Relaxed surfaces of HfZrO4 (P-1)

Miller indices refer to the conventional cell with roughly a = 5.1 Å, b = 5.2 Å, c = 5.3 Å, alpha = 90.0°, beta = 99.4°, gamma = 90.0°. A slab's termination, or an adsorbate's site, needn't be the most stable one. Unless it was free, the lattice is the bulk crystal's, which may come from another functional.

A (-111) slab (6 Hf, 24 O and 6 Zr atoms), relaxed in RPBE:
36
Lattice="6.8561 0 0 -3.2699 6.6547 0 0 0 23.9113" pbc="T T F"
O 1.976 3.224 7.495
O 4.991 2.332 7.968
O 0.215 5.655 8.046
Zr 0.228 3.321 8.425
O 0.345 1.192 8.489
O 3.317 5.43 8.571
Hf 5.159 0.382 8.68
Zr 3.376 3.349 8.922
Hf -1.585 6.311 8.966
O 3.159 1.118 9.495
O -1.442 4.315 9.675
O 1.441 3.522 10.015
O 5.389 0.583 10.677
O -1.873 6.564 11.059
O 3.646 3.08 11.285
Zr 3.42 0.841 11.596
Hf -1.671 4.455 11.831
O 0.325 5.44 11.823
O -0.32 2.886 12.088
Hf 1.677 3.871 12.08
Zr -0.145 0.831 12.315
O 3.216 5.247 12.626
O 1.879 1.763 12.852
O 4.742 1.089 13.234
O -1.435 4.804 13.897
O 1.447 4.011 14.237
O 0.116 0.553 14.416
Hf 1.59 2.016 14.945
Zr 3.486 4.977 14.99
Hf 4.972 1.29 15.231
O 3.545 2.896 15.341
O 2.93 0.479 15.422
Zr -0.222 5.005 15.486
O -0.209 2.672 15.865
O 1.87 5.994 15.943
O -1.971 5.102 16.417

A (-111) slab with H added as an adsorbate (1 H, 6 Hf, 24 O and 6 Zr atoms, net moment 1 μB), relaxed in RPBE with the first 23 atoms held:
37
Lattice="6.8561 0 0 -3.2699 6.6547 0 0 0 23.9113" pbc="T T F"
O 1.976 3.224 6.245
O 4.991 2.332 6.718
O 0.215 5.655 6.796
O 0.345 1.192 7.239
Zr 0.228 3.321 7.175
O 3.317 5.43 7.321
Hf 5.159 0.382 7.43
Zr 3.376 3.349 7.672
Hf -1.585 6.311 7.716
O 3.159 1.118 8.245
O -1.442 4.315 8.425
O 1.441 3.522 8.765
O 5.389 0.583 9.427
O -1.873 6.564 9.809
O 3.646 3.08 10.035
Zr 3.42 0.841 10.346
Hf -1.671 4.455 10.581
O 0.325 5.44 10.573
O -0.32 2.886 10.838
Hf 1.677 3.871 10.83
Zr -0.145 0.831 11.065
O 3.216 5.247 11.376
O 1.879 1.763 11.602
O 4.746 1.105 11.982
O -1.476 4.735 12.679
O 1.505 4 13.01
O 0.152 0.511 13.137
Zr 3.464 4.931 13.604
Hf 1.597 1.972 13.713
Hf 5.007 1.314 13.974
O 2.932 0.502 14.244
O 3.567 2.916 14.158
Zr -0.035 5.077 14.224
O -0.211 2.583 14.587
O 1.908 6.004 14.653
O -2.022 5.215 15.265
H -2.148 4.641 16.034

A (-111) slab with H added as an adsorbate (1 H, 6 Hf, 24 O and 6 Zr atoms, net moment 1 μB), relaxed in RPBE with the first 23 atoms held:
37
Lattice="6.8561 0 0 -3.2699 6.6547 0 0 0 23.9113" pbc="T T F"
O 1.976 3.224 6.245
O 4.991 2.332 6.718
O 0.215 5.655 6.796
O 0.345 1.192 7.239
Zr 0.228 3.321 7.175
O 3.317 5.43 7.321
Hf 5.159 0.382 7.43
Zr 3.376 3.349 7.672
Hf -1.585 6.311 7.716
O 3.159 1.118 8.245
O -1.442 4.315 8.425
O 1.441 3.522 8.765
O 5.389 0.583 9.427
O -1.873 6.564 9.809
O 3.646 3.08 10.035
Zr 3.42 0.841 10.346
Hf -1.671 4.455 10.581
O 0.325 5.44 10.573
O -0.32 2.886 10.838
Hf 1.677 3.871 10.83
Zr -0.145 0.831 11.065
O 3.216 5.247 11.376
O 1.879 1.763 11.602
O 4.748 1.067 12.001
O -1.445 4.715 12.679
O 1.495 4.026 13.07
O 0.115 0.495 13.225
Zr 3.52 4.897 13.59
Hf 1.601 1.965 13.696
Hf 4.973 1.339 13.969
O 3.57 2.845 14.134
O 2.999 0.415 14.151
Zr -0.307 4.942 14.336
O -0.215 2.622 14.63
O 1.942 5.989 15.023
O -2.03 5.095 15.205
H 2.444 5.975 15.856

A (11-1) slab (6 Hf, 24 O and 6 Zr atoms), relaxed in RPBE:
36
Lattice="6.8561 0 0 3.2755 6.6295 0 0 0 23.9225" pbc="T T F"
O 6.72 5.071 7.49
O 4.924 2.696 8.026
O 9.752 5.909 7.956
Hf 4.966 4.923 8.416
O 1.806 0.439 8.5
O 8.059 2.87 8.574
Zr 6.66 1.237 8.682
Zr 3.153 1.993 8.95
Hf 8.105 4.948 8.92
O 4.65 0.519 9.478
O 3.297 3.982 9.686
O 6.182 4.751 10.004
O 6.87 1.038 10.692
O 2.875 1.699 11.066
O 8.38 5.207 11.277
Hf 4.893 0.778 11.593
O 5.07 2.832 11.815
Zr 3.084 3.825 11.847
Zr 6.421 4.401 12.075
O 4.434 5.394 12.107
Hf 1.336 0.818 12.33
O 7.981 3.018 12.645
O 6.63 6.526 12.857
O 6.215 0.558 13.23
O 3.323 3.474 13.918
O 6.208 4.243 14.237
O 1.579 1.076 14.444
Hf 8.256 3.277 15.003
Zr 6.352 6.233 14.973
Zr 6.425 0.359 15.24
O 8.301 5.355 15.348
O 4.423 1.157 15.422
Hf 4.539 3.302 15.507
O 4.581 5.529 15.896
O 6.609 2.316 15.967
O 2.784 3.154 16.432

A (11-1) slab with H added as an adsorbate (1 H, 6 Hf, 24 O and 6 Zr atoms, net moment 1 μB), relaxed in RPBE with the first 23 atoms held:
37
Lattice="6.8561 0 0 3.2755 6.6295 0 0 0 23.9225" pbc="T T F"
O 6.72 5.071 6.24
O 9.752 5.909 6.706
O 4.924 2.696 6.776
O 1.806 0.439 7.25
Hf 4.966 4.923 7.166
O 8.059 2.87 7.324
Zr 6.66 1.237 7.432
Zr 3.153 1.993 7.7
Hf 8.105 4.948 7.67
O 4.65 0.519 8.228
O 3.297 3.982 8.436
O 6.182 4.751 8.754
O 6.87 1.038 9.442
O 2.875 1.699 9.816
O 8.38 5.207 10.027
Hf 4.893 0.778 10.343
O 5.07 2.832 10.565
Zr 3.084 3.825 10.597
Zr 6.421 4.401 10.825
O 4.434 5.394 10.857
Hf 1.336 0.818 11.08
O 7.981 3.018 11.395
O 6.63 6.526 11.607
O 6.218 0.609 11.981
O 3.292 3.51 12.72
O 6.199 4.21 12.986
O 1.591 1.196 13.299
Hf 8.141 3.31 13.613
Zr 6.268 6.278 13.739
Zr 6.403 0.354 13.973
O 4.394 1.228 14.14
Hf 4.633 3.311 14.204
O 8.287 5.346 14.152
O 6.592 2.373 14.738
O 4.586 5.484 14.738
O 2.784 3.183 15.337
H 2.605 3.948 15.908

A (11-1) slab with H added as an adsorbate (1 H, 6 Hf, 24 O and 6 Zr atoms, net moment 1 μB), relaxed in RPBE with the first 23 atoms held:
37
Lattice="6.8561 0 0 3.2755 6.6295 0 0 0 23.9225" pbc="T T F"
O 6.72 5.071 6.24
O 9.752 5.909 6.706
O 4.924 2.696 6.776
O 1.806 0.439 7.25
Hf 4.966 4.923 7.166
O 8.059 2.87 7.324
Zr 6.66 1.237 7.432
Zr 3.153 1.993 7.7
Hf 8.105 4.948 7.67
O 4.65 0.519 8.228
O 3.297 3.982 8.436
O 6.182 4.751 8.754
O 6.87 1.038 9.442
O 2.875 1.699 9.816
O 8.38 5.207 10.027
Hf 4.893 0.778 10.343
O 5.07 2.832 10.565
Zr 3.084 3.825 10.597
Zr 6.421 4.401 10.825
O 4.434 5.394 10.857
Hf 1.336 0.818 11.08
O 7.981 3.018 11.395
O 6.63 6.526 11.607
O 6.225 0.562 11.958
O 3.283 3.552 12.7
O 6.202 4.135 13.075
O 1.554 1.176 13.26
Hf 8.231 3.329 13.661
Zr 6.264 6.244 13.732
Zr 6.414 0.279 13.955
O 8.291 5.389 14.021
O 4.537 1.263 14.162
Hf 4.437 3.337 14.306
O 4.506 5.571 14.704
O 6.717 2.411 15.091
O 2.696 3.187 15.206
H 7.137 2.382 15.967
